Relaxed crystal structures

Cu2CdGeS4 (Pc), relaxed in r2SCAN:
{"group": "Pn", "cell": {"a": 7.576, "b": 6.641, "c": 6.309, "beta": 90.18}, "sites": [["Cu", "2a", 0.25, 0.1768, 0], ["Cu", "2a", 0.0006, 0.343, 0.4944], ["Cd", "2a", 0.7548, 0.1694, 0.0008], ["Ge", "2a", 0.0024, 0.6689, -0.006], ["S", "2a", 0.0192, 0.3572, 0.8577], ["S", "2a", 0.9842, 0.6602, 0.3499], ["S", "2a", 0.2491, 0.8419, 0.9031], ["S", "2a", 0.7539, 0.8104, 0.862]]}

Cu2ZnGeS4 (Pc), relaxed in r2SCAN:
{"group": "Pn", "cell": {"a": 7.466, "b": 6.45, "c": 6.17, "beta": 90.02}, "sites": [["Cu", "2a", 0.25, 0.1689, 0], ["Cu", "2a", -0.0011, 0.3412, 0.4967], ["Zn", "2a", 0.7519, 0.1725, -0.0045], ["Ge", "2a", -0.0002, 0.6709, 0.9933], ["S", "2a", 0.0049, 0.3441, 0.8669], ["S", "2a", 0.9956, 0.6712, 0.3586], ["S", "2a", 0.2483, 0.8337, 0.8756], ["S", "2a", 0.7511, 0.83, 0.869]]}
